Relaxed structures from a DFT study of gaseous Ru(PhEt)(chd); name: (1,3-cyclohexadiene)(ethylbenzene)ruthenium

They can include metastable forms and fragments. An ion may have rearranged or come apart. Learned potentials proposed many of the starting structures.

The neutral form of Ru(PhEt)(chd) (14 C, 18 H and 1 Ru atoms, singlet), relaxed in ωB97X-D3(BJ):
33
pbc="F F F"
Ru -0.074 0.829 -0.297
C -0.897 -2.313 3.058
C -0.085 -1.709 1.909
C -0.73 -0.46 1.358
C -1.671 -0.547 0.292
C -2.254 0.647 -0.231
C -1.929 1.916 0.305
C -0.956 2.005 1.339
C -0.393 0.818 1.887
H -0.998 -1.597 3.889
H -0.414 -3.223 3.449
H -1.912 -2.582 2.725
H 0.934 -1.464 2.25
H 0.027 -2.44 1.092
H -1.922 -1.518 -0.138
H -2.926 0.582 -1.089
H -2.357 2.821 -0.131
H -0.652 2.98 1.724
H 0.365 0.887 2.67
C 1.87 -0.932 -1.847
C 0.901 -0.401 -2.915
C 0.217 0.864 -2.413
C 0.99 1.899 -1.781
C 1.897 1.412 -0.793
C 1.848 -0.018 -0.629
H 2.899 -1.013 -2.245
H 1.581 -1.947 -1.532
H 1.428 -0.196 -3.865
H 0.13 -1.153 -3.146
H -0.617 1.21 -3.038
H 0.833 2.97 -1.943
H 2.479 2.085 -0.158
H 2.386 -0.411 0.244

The cation of Ru(PhEt)(chd) (14 C, 18 H and 1 Ru atoms, charge +1, doublet), relaxed in ωB97X-D3(BJ):
33
pbc="F F F"
Ru -0.315 0.588 -0.057
C 1.867 -3.381 -1.389
C 1.009 -2.545 -0.433
C 0.751 -1.167 -0.989
C -0.396 -0.897 -1.78
C -0.65 0.407 -2.267
C 0.286 1.454 -2.031
C 1.476 1.178 -1.318
C 1.681 -0.106 -0.758
H 2.845 -2.906 -1.566
H 2.047 -4.381 -0.968
H 1.37 -3.507 -2.363
H 1.511 -2.448 0.542
H 0.045 -3.046 -0.25
H -1.13 -1.689 -1.947
H -1.573 0.616 -2.811
H 0.086 2.46 -2.401
H 2.19 1.98 -1.117
H 2.564 -0.297 -0.145
C -1.012 2.603 1.872
C -0.175 1.555 2.644
C -0.311 0.158 2.06
C -1.525 -0.285 1.489
C -2.297 0.686 0.771
C -1.772 1.996 0.704
H -0.371 3.417 1.498
H -1.749 3.082 2.539
H 0.889 1.836 2.656
H -0.487 1.511 3.702
H 0.36 -0.603 2.468
H -1.794 -1.344 1.445
H -3.157 0.373 0.174
H -2.264 2.702 0.028

The anion of Ru(PhEt)(chd) (14 C, 18 H and 1 Ru atoms, charge -1, doublet), relaxed in ωB97X-D3(BJ):
33
pbc="F F F"
Ru 0.796 -0.136 -0.549
C -1.598 0.504 2.423
C -0.569 -0.622 2.538
C 0.665 -0.428 1.685
C 1.242 -1.559 1.037
C 2.401 -1.439 0.21
C 2.913 -0.122 -0.04
C 2.331 0.983 0.635
C 1.464 0.796 1.798
H -1.879 0.645 1.369
H -2.504 0.283 3.014
H -1.189 1.461 2.784
H -0.264 -0.725 3.601
H -1.046 -1.575 2.252
H 0.734 -2.528 1.096
H 2.809 -2.311 -0.308
H 3.706 0.026 -0.779
H 2.699 1.986 0.395
H 0.973 1.688 2.196
C -1.902 1.109 -1.463
C -2.12 -0.416 -1.449
C -0.783 -1.133 -1.591
C 0.22 -0.631 -2.507
C 0.446 0.779 -2.398
C -0.408 1.416 -1.409
H -2.361 1.555 -2.37
H -2.409 1.584 -0.604
H -2.829 -0.718 -2.249
H -2.583 -0.729 -0.496
H -0.853 -2.229 -1.52
H 0.833 -1.268 -3.156
H 1.234 1.288 -2.966
H -0.169 2.464 -1.178
